Relaxed surfaces of Sr4Sb6O19 (I41/amd)

Miller indices refer to the conventional cell with roughly a = 7.4 Å, c = 31.4 Å. A slab's termination, or an adsorbate's site, needn't be the most stable one. Unless it was free, the lattice is the bulk crystal's, which may come from another functional.

A (107) slab (114 O, 36 Sb and 24 Sr atoms), relaxed in r2SCAN with the first 71 atoms held:
174
Lattice="7.396 0 0 -3.698 30.1711 0 0 0 28.155" pbc="T T F"
O 1.849 7.526 11.851
O -0.393 13.566 11.905
O 4.091 13.566 11.905
O 0.375 23.293 12.139
O 3.323 23.293 12.139
O -1.849 29.249 12.138
Sb 1.849 5.567 12.178
O 1.849 12.056 12.217
O -0.375 18.013 12.216
O 4.073 18.013 12.216
O 1.849 3.608 12.505
O 0.393 27.739 12.451
O 3.305 27.739 12.451
Sb 0.026 29.67 12.841
Sb 3.672 29.67 12.841
Sr 1.849 14.589 12.856
Sb 5.547 14.562 12.854
O 0.436 1.393 13.135
O 3.262 1.393 13.135
O 1.849 25.555 13.167
Sr -0.004 8.455 13.401
Sr 3.702 8.455 13.401
O -0.393 11.068 13.401
O 4.091 11.068 13.401
Sr -1.849 23.537 13.403
Sb 1.849 23.526 13.428
O 1.849 30.019 13.423
O 0.436 5.925 13.506
O 3.262 5.925 13.506
O 1.849 17.107 13.455
O -1.849 25.816 13.603
O -0.375 15.588 13.668
O 4.073 15.588 13.668
O 1.849 21.613 13.782
Sb 1.849 2.394 14.077
Sb 0 17.48 14.077
Sb 3.698 17.48 14.077
O 5.547 13.347 14.373
O 0.375 19.372 14.487
O 3.323 19.372 14.487
O 1.849 9.144 14.552
O -3.262 29.035 14.649
O -0.436 29.035 14.649
O 5.547 4.941 14.732
Sb 5.547 11.434 14.727
O -1.849 17.853 14.7
Sr 1.849 11.423 14.752
O 0.393 23.892 14.754
O 3.305 23.892 14.754
Sr 0.004 26.505 14.754
Sr 3.694 26.505 14.754
O 0.436 3.396 15.02
O 3.262 3.396 15.02
O 5.547 9.405 14.988
Sb -0.026 5.29 15.314
Sb 3.724 5.29 15.314
Sr -1.849 20.371 15.299
Sb 1.849 20.398 15.301
O 1.849 1.181 15.65
O -0.393 7.22 15.704
O 4.091 7.22 15.704
O 0.375 16.947 15.939
O 3.323 16.947 15.939
O -1.849 22.904 15.938
O 1.849 5.71 16.017
O -0.375 11.667 16.015
O 4.073 11.667 16.015
Sb -1.849 29.393 15.977
O 0.393 21.394 16.25
O 3.305 21.394 16.25
O -1.849 27.434 16.304
Sr 1.849 3.36 7.601
O 1.849 5.802 8.242
O -0.264 4.242 8.365
O 3.962 4.242 8.365
O 0.349 29.735 8.353
O 3.349 29.735 8.353
Sb -1.849 20.892 9.03
Sb 0.022 5.951 9.071
Sb 3.676 5.951 9.071
O 5.547 6.528 9.206
O 0.397 7.873 9.301
O 3.301 7.873 9.301
O -0.398 22.213 9.407
O 4.096 22.213 9.407
O 1.849 2.086 9.522
O 1.849 23.607 9.53
Sr -1.849 29.941 9.455
O 5.547 1.695 9.586
O -0.395 17.4 9.624
O 4.093 17.4 9.624
Sb 1.849 29.918 9.555
O 0.462 12.331 9.697
O 3.236 12.331 9.697
Sr -0.043 14.814 9.727
Sr 3.741 14.814 9.727
O 1.849 27.934 9.945
Sb 1.849 8.684 10.308
Sb 0.092 23.813 10.324
Sb 3.606 23.813 10.324
O -1.849 19.84 10.618
O 0.341 25.713 10.617
O 3.357 25.713 10.617
O 1.849 15.514 10.701
O -1.849 24.245 10.677
Sr -0.006 2.663 10.792
Sr 3.704 2.663 10.792
O 0.403 5.292 10.865
O 3.295 5.292 10.865
Sb -1.849 17.757 10.855
Sr 1.849 17.87 10.883
O 5.547 11.246 10.964
O 0.354 30.165 10.97
O 3.344 30.165 10.97
O 0.47 9.748 11.176
O 3.228 9.748 11.176
O -1.849 15.691 11.21
Sb 0 11.668 11.438
Sb 3.698 11.668 11.438
Sr -1.849 26.803 11.512
Sb 1.849 26.809 11.476
Sr 1.849 8.167 16.641
Sb 0.044 23.316 16.618
Sb 3.654 23.316 16.618
Sb 5.547 8.165 16.668
O 1.849 19.271 16.95
O -0.475 25.169 16.964
O 4.173 25.169 16.964
O -0.356 4.801 17.185
O 4.054 4.801 17.185
Sr -1.849 17.048 17.241
O 1.849 23.691 17.184
Sb 1.849 17.161 17.3
O -3.3 29.72 17.27
O -0.398 29.72 17.27
Sr -0.001 2.135 17.379
Sr 3.699 2.135 17.379
O -0.34 9.247 17.538
O 4.038 9.247 17.538
O 1.849 10.712 17.496
O 1.849 15.1 17.524
O -1.849 19.447 17.453
Sb -0.094 11.149 17.827
Sb 3.792 11.149 17.827
Sb -1.849 26.225 17.952
O 5.547 7.038 18.203
O -0.346 22.61 18.441
O 4.044 22.61 18.441
O 0.391 17.522 18.524
O 3.307 17.522 18.524
Sr 0.043 19.962 18.516
Sr 3.655 19.962 18.516
O 1.849 2.745 18.643
O 5.547 3.118 18.583
Sb 5.547 5.064 18.597
O 5.547 11.35 18.63
Sr 1.849 5.051 18.696
O 0.395 12.749 18.751
O 3.303 12.749 18.751
O -0.358 27.164 18.767
O 4.056 27.164 18.767
O 1.849 28.508 19.015
Sb 1.849 14.058 19.127
Sb -0.026 29.056 19.061
Sb 3.724 29.056 19.061
Sb -1.849 23.075 19.523
O -1.849 24.953 19.58
O 3.936 0.614 19.742
O 7.158 0.614 19.742
O -0.35 5.245 19.802
O 4.048 5.245 19.802
O -1.849 29.18 19.916
Sr 1.849 1.466 20.564
O -1.849 21.642 20.667

A (217) slab (152 O, 48 Sb and 32 Sr atoms), relaxed in r2SCAN with the first 88 atoms held:
232
Lattice="16.538 0 0 1.6538 19.345 0 0 0 25.9639" pbc="T T F"
O 6.615 3.945 11.012
Sb 4.123 9.451 11
Sb 12.415 9.478 11.037
O 11.277 11.127 11.028
O 1.654 15.029 10.99
Sr 4.965 19.123 11.026
Sb 13.253 19.13 11.009
O 12.579 1.529 11.127
O 9.923 0.943 11.191
O 16.835 4.745 11.17
O 17.587 17.838 11.327
Sr 2.483 3.416 11.412
Sr 10.748 3.412 11.406
Sr 3.312 13.085 11.408
Sb 11.599 13.067 11.41
O 5.648 8.321 11.536
O 4.662 1.949 11.691
O 11.577 5.851 11.653
O 8.955 5.212 11.794
O 14.884 2.746 11.908
Sb 9.923 6.928 11.881
O 4.961 11.11 11.854
O 11.846 14.961 11.898
Sb 2.481 16.6 11.881
Sb 10.75 16.6 11.881
O 9.653 18.239 11.864
O 10.89 8.644 11.968
O 8.269 8.004 12.109
O 15.184 11.906 12.071
O 14.198 5.534 12.226
Sr 17.363 10.439 12.35
Sb 8.246 0.789 12.352
Sr 16.534 0.77 12.354
Sr 9.098 10.444 12.356
O 3.913 15.363 12.435
O 3.011 9.11 12.592
O 7.266 12.327 12.635
O 9.923 12.913 12.571
O 8.569 2.729 12.734
Sb 7.431 4.377 12.725
O 13.23 9.91 12.75
Sr 16.534 14.077 12.736
Sb 15.723 4.405 12.762
Sb 8.246 14.07 12.753
O 3.308 18.171 12.772
O 6.319 6 12.851
O 1.654 12.506 12.875
O 9.318 15.718 12.91
O 6.615 15.102 13
O 13.5 19.061 12.964
O 12.579 12.686 13.115
Sb 6.615 7.917 13.206
O 0.651 3.149 13.297
O 6.615 0.733 13.412
O 1.384 16.119 13.448
O 3.913 0.117 13.502
O 11.577 3.329 13.537
O 6.912 9.834 13.561
Sb 14.046 11.43 13.65
O 11.577 17.008 13.64
Sb 4.984 1.765 13.659
Sr 13.234 1.758 13.676
O 16.538 5.925 13.662
Sb 5.8 11.458 13.687
O 4.662 13.106 13.678
O 3.308 2.922 13.841
O 5.964 3.508 13.777
O 10.219 6.725 13.82
O 9.318 0.472 13.977
Sr 4.133 5.391 14.056
Sr 12.405 5.396 14.062
Sb 4.984 15.046 14.06
Sr 13.234 15.065 14.058
O 15.57 10.301 14.186
O 14.584 3.929 14.341
O 4.961 7.831 14.303
O 2.34 7.191 14.444
O 1.384 0.874 14.514
Sb 3.308 8.907 14.531
O 14.884 13.089 14.503
O 5.231 16.941 14.548
Sb 4.134 18.58 14.531
Sb 12.403 18.58 14.531
O 8.269 4.725 14.558
O 4.275 10.623 14.618
O 8.569 13.886 14.721
O 1.654 9.983 14.759
O 7.583 7.514 14.876
O 9.825 7.997 7.128
O 2.222 11.096 7.176
O 4.465 16.253 7.402
O 9.292 15.65 7.817
Sb 3.423 4.049 7.919
O 1.972 15.533 8.142
O 15.117 12.158 8.196
O 10.188 18.73 8.229
Sr 11.414 16.87 8.343
O 3.918 18.887 8.332
O 12.74 0.463 8.407
O 12.998 1.854 8.405
O 3.586 5.896 8.35
Sb 2.516 7.653 8.401
O 8.305 12.905 8.427
Sb 3.158 17.15 8.356
O 17.889 18.277 8.409
O 6.806 2.705 8.474
O 0.751 6.541 8.65
Sb 10.81 7.533 8.584
Sr 0.733 1.295 8.661
Sr 8.902 1.509 8.668
O 1.519 3.828 8.743
O 1.089 9.066 8.705
Sr 10.013 11.176 8.705
O 12.181 6.238 8.804
Sb 1.505 11.038 8.86
O 11.431 0.187 8.965
O 15.467 3.267 9.011
Sr 15.345 8.592 9.091
O 11.567 9.164 9.208
O 1.734 12.999 9.244
Sb 9.068 14.451 9.234
Sb 16.499 4.916 9.292
Sb 17.271 14.666 9.323
O 16.064 16.245 9.252
O 14.877 6.021 9.407
O 5.067 0.641 9.48
O 5.212 9.825 9.454
Sr 8.362 18.172 9.452
O 4.176 3.461 9.588
Sr 7.177 8.32 9.654
O 10.648 13.413 9.713
Sb 16.521 18.064 9.754
O 9.538 7.05 9.923
O 15.121 0.729 10.009
O 13.856 10.311 10.004
O 16.476 10.847 10.039
Sr 6.638 11.887 9.958
Sb 5.828 2.336 10.071
Sb 14.027 2.385 10.109
O 8.348 10.3 10.062
Sb 14.826 12.093 10.054
O 12.917 4.011 10.164
O 3.158 7.891 10.203
O 9.902 16.133 10.19
O 13.204 13.118 10.33
O 15.861 13.823 10.337
O 3.525 17.019 10.289
O 2.672 10.767 10.43
Sb 13.238 5.911 10.526
O 7.394 1.185 10.644
O 14.865 18.102 10.696
O 1.575 1.39 10.838
O 13.488 7.827 10.754
O 7.903 14.203 10.782
O 12.192 17.497 10.775
Sb 1.63 2.734 15.015
Sr 9.916 2.742 14.982
Sr 2.531 12.429 14.976
O 13.843 17.315 15.005
O 12.881 11.047 15.193
O 17.194 14.316 15.155
O 3.308 14.853 15.197
Sr 10.62 12.506 15.348
O 1.968 4.677 15.37
Sb 0.79 6.301 15.403
O 6.609 11.934 15.388
Sb 1.696 15.992 15.401
Sr 9.776 16.025 15.39
O 11.69 0.664 15.467
Sb 9.09 6.347 15.459
O 2.661 17.715 15.481
O 5.355 1.664 15.585
O 16.231 7.941 15.635
O 16.621 17.137 15.615
O 14.137 1.804 15.745
O 11.624 14.609 15.742
O 5.839 14.712 15.785
Sb 16.532 9.915 15.867
O 10.606 5.119 16.019
O 16.613 2.739 16.217
O 10.017 7.979 16.212
O 16.901 11.803 16.171
O 11.415 18.134 16.237
Sb 14.872 3.589 16.313
Sb 15.863 13.473 16.343
O 14.671 15.143 16.33
O 4.839 19.062 16.318
Sr 6.553 3.934 16.439
O 4.874 5.523 16.36
Sb 7.353 13.516 16.414
O 15.869 5.38 16.495
O 3.657 8.717 16.508
Sb 14.98 17.084 16.522
O 13.339 4.915 16.552
O 2.652 2.367 16.668
Sr 6.04 7.542 16.696
O 11.538 2.758 16.849
O 8 5.951 16.984
O 14.878 9.826 16.989
O 8.875 12.529 17.021
O 8.097 15.266 16.987
Sb 4.275 1.286 17.139
Sb 12.807 1.301 17.086
Sb 13.294 10.988 17.057
Sr 6.415 17.072 17.113
O 1.668 6.644 17.207
Sr 14.326 7.312 17.181
O 14.383 12.611 17.345
O 1.944 15.878 17.321
O 15.345 18.864 17.272
O 12.493 9.225 17.468
O 0.987 9.514 17.532
Sr 3.175 4.578 17.627
Sb 11.665 4.626 17.668
O 11.839 11.997 17.654
Sr 4.022 14.455 17.749
Sr 12.592 14.369 17.816
Sb 10.867 8.231 17.901
Sb 2.405 8.306 17.948
O 6.101 13.227 17.867
O 16.767 14.062 17.91
O 13.571 16.878 17.914
Sr 2.901 18.107 17.857
O 14.033 2.696 18.018
O 4.871 2.887 18.006
O 12.053 6.738 18.014
Sb 12.166 18.219 18.033
O 6.636 19.293 18.211
O 4.487 16.583 18.298
O 11.393 0.53 18.362
O 10.958 17.434 19.127
O 9.853 8.724 19.311

A (217) slab (152 O, 48 Sb and 32 Sr atoms), relaxed in r2SCAN with the first 88 atoms held:
232
Lattice="16.538 0 0 1.6538 19.345 0 0 0 25.9639" pbc="T T F"
O 6.615 3.945 11.012
Sb 4.123 9.451 11
Sb 12.415 9.478 11.037
O 11.277 11.127 11.028
O 1.654 15.029 10.99
Sr 4.965 19.123 11.026
Sb 13.253 19.13 11.009
O 12.579 1.529 11.127
O 9.923 0.943 11.191
O 16.835 4.745 11.17
O 17.587 17.838 11.327
Sr 2.483 3.416 11.412
Sr 10.748 3.412 11.406
Sr 3.312 13.085 11.408
Sb 11.599 13.067 11.41
O 5.648 8.321 11.536
O 4.662 1.949 11.691
O 11.577 5.851 11.653
O 8.955 5.212 11.794
O 14.884 2.746 11.908
Sb 9.923 6.928 11.881
O 4.961 11.11 11.854
O 11.846 14.961 11.898
Sb 2.481 16.6 11.881
Sb 10.75 16.6 11.881
O 9.653 18.239 11.864
O 10.89 8.644 11.968
O 8.269 8.004 12.109
O 15.184 11.906 12.071
O 14.198 5.534 12.226
Sr 17.363 10.439 12.35
Sb 8.246 0.789 12.352
Sr 16.534 0.77 12.354
Sr 9.098 10.444 12.356
O 3.913 15.363 12.435
O 3.011 9.11 12.592
O 7.266 12.327 12.635
O 9.923 12.913 12.571
O 8.569 2.729 12.734
Sb 7.431 4.377 12.725
O 13.23 9.91 12.75
Sr 16.534 14.077 12.736
Sb 15.723 4.405 12.762
Sb 8.246 14.07 12.753
O 3.308 18.171 12.772
O 6.319 6 12.851
O 1.654 12.506 12.875
O 9.318 15.718 12.91
O 6.615 15.102 13
O 13.5 19.061 12.964
O 12.579 12.686 13.115
Sb 6.615 7.917 13.206
O 0.651 3.149 13.297
O 6.615 0.733 13.412
O 1.384 16.119 13.448
O 3.913 0.117 13.502
O 11.577 3.329 13.537
O 6.912 9.834 13.561
Sb 14.046 11.43 13.65
O 11.577 17.008 13.64
Sb 4.984 1.765 13.659
Sr 13.234 1.758 13.676
O 16.538 5.925 13.662
Sb 5.8 11.458 13.687
O 4.662 13.106 13.678
O 3.308 2.922 13.841
O 5.964 3.508 13.777
O 10.219 6.725 13.82
O 9.318 0.472 13.977
Sr 4.133 5.391 14.056
Sr 12.405 5.396 14.062
Sb 4.984 15.046 14.06
Sr 13.234 15.065 14.058
O 15.57 10.301 14.186
O 14.584 3.929 14.341
O 4.961 7.831 14.303
O 2.34 7.191 14.444
O 1.384 0.874 14.514
Sb 3.308 8.907 14.531
O 14.884 13.089 14.503
O 5.231 16.941 14.548
Sb 4.134 18.58 14.531
Sb 12.403 18.58 14.531
O 8.269 4.725 14.558
O 4.275 10.623 14.618
O 8.569 13.886 14.721
O 1.654 9.983 14.759
O 7.583 7.514 14.876
O 9.823 8.003 7.131
O 2.195 11.156 7.163
O 4.453 16.274 7.38
O 9.292 15.65 7.818
Sb 3.425 4.057 7.925
O 1.973 15.536 8.141
O 15.107 12.157 8.197
O 10.193 18.726 8.229
Sr 11.419 16.865 8.345
O 3.92 18.891 8.342
O 12.742 0.463 8.408
O 12.998 1.854 8.405
O 3.59 5.877 8.439
Sb 2.535 7.65 8.382
O 8.305 12.904 8.426
Sb 3.152 17.157 8.356
O 17.888 18.28 8.407
O 6.807 2.7 8.475
Sb 10.81 7.535 8.585
O 1.098 9.088 8.65
Sr 0.733 1.303 8.662
Sr 8.904 1.506 8.669
O 1.514 3.827 8.736
O 0.751 6.554 8.66
Sr 10.013 11.173 8.704
O 12.18 6.238 8.804
Sb 1.503 11.044 8.858
O 11.432 0.186 8.965
O 15.467 3.27 9.014
Sr 15.365 8.585 9.098
O 11.567 9.166 9.209
O 1.733 13.004 9.249
Sb 9.069 14.449 9.233
Sb 16.502 4.922 9.292
Sb 17.272 14.671 9.323
O 16.065 16.249 9.251
O 14.876 6.022 9.407
O 5.077 0.628 9.486
O 5.214 9.826 9.454
Sr 8.367 18.164 9.452
O 4.167 3.424 9.582
Sr 7.178 8.318 9.655
O 10.649 13.411 9.711
Sb 16.52 18.067 9.755
O 9.538 7.05 9.923
O 15.121 0.73 10.009
O 13.86 10.308 10.004
O 16.478 10.848 10.042
Sr 6.639 11.886 9.959
Sb 5.828 2.331 10.073
Sb 14.028 2.388 10.109
O 8.348 10.3 10.062
Sb 14.826 12.09 10.057
O 12.915 4.011 10.164
O 3.137 7.916 10.199
O 9.904 16.13 10.19
O 13.205 13.117 10.331
O 15.858 13.823 10.33
O 3.525 17.015 10.286
O 2.674 10.774 10.423
Sb 13.238 5.912 10.526
O 7.397 1.185 10.644
O 14.865 18.101 10.696
O 1.574 1.39 10.838
O 13.488 7.827 10.755
O 7.903 14.203 10.781
O 12.192 17.497 10.774
Sb 1.631 2.733 15.015
Sr 9.916 2.742 14.983
Sr 2.531 12.43 14.977
O 13.84 17.314 15.006
O 12.88 11.046 15.191
O 17.193 14.317 15.156
O 3.308 14.854 15.196
Sr 10.626 12.506 15.349
O 1.968 4.677 15.37
Sb 0.79 6.3 15.403
O 6.604 11.936 15.389
Sb 1.696 15.994 15.402
Sr 9.78 16.028 15.393
O 11.691 0.663 15.466
Sb 9.09 6.347 15.459
O 2.661 17.718 15.479
O 5.356 1.667 15.584
O 16.231 7.94 15.634
O 16.616 17.137 15.603
O 14.137 1.804 15.744
O 11.625 14.61 15.743
O 5.837 14.708 15.785
Sb 16.531 9.914 15.868
O 10.606 5.118 16.02
O 16.614 2.739 16.218
O 10.017 7.979 16.212
O 16.9 11.801 16.169
O 11.415 18.134 16.236
Sb 14.872 3.589 16.313
Sb 15.864 13.471 16.346
O 14.672 15.142 16.332
O 4.842 19.061 16.318
Sr 6.553 3.934 16.44
O 4.874 5.523 16.36
Sb 7.354 13.517 16.411
O 15.869 5.38 16.495
O 3.657 8.717 16.508
Sb 14.981 17.084 16.52
O 13.338 4.915 16.553
O 2.653 2.367 16.666
Sr 6.04 7.542 16.696
O 11.538 2.757 16.848
O 8 5.952 16.984
O 14.877 9.825 16.987
O 8.867 12.505 17.001
O 8.105 15.263 16.986
Sb 4.277 1.285 17.138
Sb 12.807 1.301 17.086
Sb 13.292 10.987 17.056
Sr 6.423 17.073 17.117
O 1.668 6.644 17.207
Sr 14.326 7.311 17.182
O 14.38 12.608 17.341
O 1.941 15.888 17.318
O 15.345 18.864 17.271
O 12.492 9.225 17.469
O 0.987 9.513 17.532
Sr 3.174 4.577 17.627
Sb 11.665 4.625 17.669
O 11.838 11.995 17.654
Sr 4.023 14.466 17.748
Sr 12.597 14.369 17.817
Sb 10.866 8.23 17.901
Sb 2.405 8.306 17.948
O 6.113 13.23 17.874
O 16.762 14.047 17.918
O 13.572 16.878 17.912
Sr 2.91 18.099 17.861
O 14.033 2.696 18.018
O 4.87 2.888 18.006
O 12.053 6.738 18.012
Sb 12.166 18.218 18.032
O 6.652 19.295 18.204
O 4.505 16.587 18.305
O 11.393 0.53 18.361
O 10.959 17.429 19.124
O 9.853 8.722 19.313

A (217) slab (152 O, 48 Sb and 32 Sr atoms), relaxed in r2SCAN with the first 85 atoms held:
232
Lattice="16.538 0 0 1.6538 19.345 0 0 0 25.8849" pbc="T T F"
O 4.31 18.894 11.012
O 6.912 2.766 11.055
O 1.654 18.308 11.076
O 7.664 15.858 11.212
Sr 0.825 1.432 11.291
Sr 9.098 1.437 11.298
Sb 1.677 11.088 11.295
Sr 9.927 11.106 11.293
O 12.263 6.342 11.421
O 1.654 3.872 11.538
O 12.931 19.315 11.576
O 15.57 3.232 11.679
O 11.577 9.131 11.739
O 16.268 16.26 11.749
O 4.961 0.766 11.794
Sb 16.538 4.948 11.766
O 1.923 12.982 11.783
Sb 9.096 14.621 11.766
Sb 17.365 14.621 11.766
O 0.968 6.665 11.853
O 14.884 6.025 11.994
O 5.261 9.927 11.957
O 4.275 3.555 12.111
Sr 7.44 8.46 12.235
Sr 15.713 8.465 12.241
Sr 8.265 18.136 12.239
Sb 16.515 18.154 12.238
O 10.528 13.383 12.32
O 9.626 7.131 12.477
O 13.882 10.348 12.52
O 16.538 10.934 12.456
O 15.184 0.749 12.619
Sb 5.8 2.425 12.647
Sb 14.046 2.398 12.61
O 3.308 7.931 12.635
Sr 6.611 12.098 12.621
Sb 14.861 12.091 12.638
O 12.934 4.021 12.736
O 9.923 16.192 12.657
O 8.269 10.527 12.76
O 15.933 13.738 12.796
O 3.577 17.081 12.849
O 13.23 13.123 12.885
O 2.656 10.706 13
Sb 13.23 5.938 13.091
O 7.266 1.17 13.182
O 7.999 14.14 13.333
O 14.884 18.098 13.297
O 1.654 1.349 13.422
O 13.527 7.855 13.446
O 12.182 17.483 13.387
O 6.615 3.945 13.547
Sb 4.123 9.451 13.535
O 1.654 15.029 13.525
Sb 13.253 19.13 13.544
Sb 12.415 9.478 13.572
O 11.277 11.127 13.563
Sr 4.965 19.123 13.561
O 9.923 0.943 13.726
O 12.579 1.529 13.662
O 16.835 4.745 13.705
Sr 2.483 3.416 13.947
Sr 10.748 3.412 13.941
Sr 3.312 13.085 13.943
Sb 11.599 13.067 13.945
O 17.587 17.838 13.862
O 5.648 8.321 14.071
O 4.662 1.949 14.226
O 11.577 5.851 14.188
O 8.955 5.212 14.329
O 14.884 2.746 14.444
Sb 9.923 6.928 14.416
O 4.961 11.11 14.389
O 11.846 14.961 14.433
Sb 2.481 16.6 14.416
Sb 10.75 16.6 14.416
O 9.653 18.239 14.399
O 10.89 8.644 14.503
O 8.269 8.004 14.644
O 15.184 11.906 14.606
O 14.198 5.534 14.761
Sb 8.246 0.789 14.888
Sr 16.534 0.77 14.889
Sr 9.098 10.444 14.891
Sr 17.363 10.439 14.885
O 10.669 14.586 6.85
O 16.463 6.045 7.014
O 10.021 4.092 7.663
O 8.11 6.856 7.652
Sb 10.025 2.087 7.752
O 15.026 13.878 7.998
O 16.75 16.705 8.005
O 8.53 13.579 8.069
O 5.71 10.081 8.192
Sb 9.653 15.262 8.237
O 5.425 18.764 8.169
O 14.976 10.947 8.301
O 7.938 16.336 8.326
O 5.261 17.385 8.256
O 13.478 0.818 8.392
Sr 1.827 15.198 8.373
O 10.544 16.954 8.372
O 8.099 1.98 8.496
Sb 9.029 5.499 8.493
Sb 0.893 5.58 8.481
Sr 8.928 18.655 8.521
Sr 16.636 9.237 8.595
Sb 7.792 9.309 8.571
Sr 17.228 18.787 8.584
O 2.238 4.253 8.692
O 5.547 1.27 8.89
O 7.342 4.63 8.939
Sr 5.472 6.586 9.014
O 2.894 17.317 8.973
O 1.655 7.207 9.104
Sb 6.51 2.898 9.213
O 4.924 4.031 9.236
O 8.282 11.111 9.211
Sb 15.607 12.546 9.153
O 6.066 14.353 9.16
Sr 14.912 16.09 9.198
O 11.855 7.839 9.29
Sb 7.275 12.81 9.275
O 13.315 18.113 9.258
O 10.778 1.719 9.45
Sr 13.816 6.354 9.561
O 17.224 11.455 9.617
Sb 6.491 16.22 9.653
O 16.155 5.078 9.809
O 3.942 8.333 9.828
Sr 13.3 9.946 9.857
Sb 4.132 0.322 10.006
Sb 12.479 0.371 9.951
O 3.023 1.995 10.002
O 14.977 8.335 9.956
O 6.559 8.593 9.991
Sb 4.962 10.066 9.979
O 16.625 14.148 9.996
O 9.872 5.794 10.128
O 3.274 11.017 10.138
O 10.143 14.948 10.13
O 6.996 18.129 10.148
O 9.242 8.701 10.221
O 5.863 11.863 10.233
Sb 3.298 3.916 10.401
O 15.659 18.557 10.531
O 3.573 5.854 10.606
O 14.502 12.183 10.698
Sr 11.559 17.205 10.696
O 9.832 18.84 10.668
Sb 10.743 7.56 10.832
O 2.309 15.438 10.791
O 4.964 16.178 10.802
O 13.178 1.965 10.934
Sb 2.511 7.546 10.931
O 1.327 9.14 10.921
O 8.198 13.076 10.947
Sb 3.264 17.143 10.864
O 3.931 15.395 14.942
O 2.964 8.948 15.062
O 7.25 12.315 15.078
O 9.923 12.849 15.06
O 8.581 2.722 15.252
Sb 15.705 4.346 15.329
Sb 7.45 4.371 15.266
O 13.242 9.906 15.265
Sb 8.312 13.994 15.304
O 3.333 18.228 15.276
O 9.274 15.732 15.373
O 6.328 5.979 15.514
O 1.76 12.406 15.482
Sr 16.543 13.976 15.48
O 13.593 19.057 15.482
O 6.685 15.091 15.639
O 12.468 12.675 15.655
Sb 6.613 7.951 15.751
O 0.764 3.06 15.934
O 3.87 0.223 16.019
O 6.588 0.791 16.035
O 3.5 3.452 16.025
O 6.945 9.821 16.082
O 1.494 16.267 16.078
Sb 5.002 1.878 16.179
O 11.498 3.545 16.245
O 16.79 5.839 16.155
O 4.656 13.135 16.18
O 11.452 17.092 16.202
Sr 13.15 1.918 16.345
Sb 5.87 11.499 16.257
Sb 14.018 11.479 16.268
O 6.084 3.491 16.432
O 10.278 6.748 16.389
Sb 5.006 15.057 16.495
O 9.211 0.418 16.564
Sr 12.644 5.561 16.574
O 15.614 10.488 16.712
O 14.652 3.965 16.868
O 4.961 7.775 16.892
Sb 3.353 8.869 16.943
O 14.688 13.222 16.897
O 5.442 16.967 16.948
Sr 13.115 15.115 16.968
Sb 4.207 18.467 16.985
Sb 12.501 18.658 17.029
O 8.322 4.703 17.086
O 4.369 10.529 17.153
O 8.654 13.844 17.202
O 1.526 0.896 17.329
Sb 2.211 2.695 17.252
Sr 4.652 5.353 17.275
O 2.66 6.901 17.437
O 7.584 7.522 17.431
Sr 9.789 2.616 17.524
O 1.839 9.684 17.607
Sr 10.768 12.444 17.592
Sr 2.512 12.271 17.687
Sb 9.041 6.36 17.846
O 12.827 11.129 17.753
O 17.643 14.196 17.775
Sr 9.608 16.011 17.774
O 11.446 0.927 17.882
Sb 1.005 6.012 17.888
O 6.666 12.07 17.864
O 3.728 14.935 17.949
O 4.039 2.062 17.957
Sb 1.929 15.888 17.986
O 13.175 17.341 18.14
O 11.248 14.553 18.173
O 2.96 17.694 18.167
O 2.003 4.299 18.309
O 16.567 6.453 19.333
O 17.51 16.563 19.402
